Relaxed surfaces of LaRuSi (P4/nmm)

Miller indices refer to the conventional cell with roughly a = 4.2 Å, c = 7.1 Å. A slab's termination, or an adsorbate's site, needn't be the most stable one. Unless it was free, the lattice is the bulk crystal's, which may come from another functional.

A (001) slab (4 La, 4 Ru and 4 Si atoms), relaxed in r2SCAN:
12
Lattice="4.2467 0 0 0 4.2467 0 0 0 27.3358" pbc="T T F"
La 3.185 3.185 7.899
Si 1.062 1.062 8.95
Ru 3.185 1.062 10.113
Ru 1.062 3.185 10.113
Si 3.185 3.185 11.285
La 1.062 1.062 12.391
La 3.185 3.185 14.944
Si 1.062 1.062 16.051
Ru 3.185 1.062 17.223
Ru 1.062 3.185 17.223
Si 3.185 3.185 18.386
La 1.062 1.062 19.437
